Relaxed crystal structures

Ni2AsO6 (P312), relaxed in r2SCAN+U:
{"group": "P312", "cell": {"a": 4.776, "c": 4.271}, "sites": [["Ni", "1a", 0, 0, 0], ["Ni", "1d", "1/3", "2/3", 0.5], ["As", "1f", "2/3", "1/3", 0.5], ["O", "6l", 0.3571, 0.0043, 0.267]]}
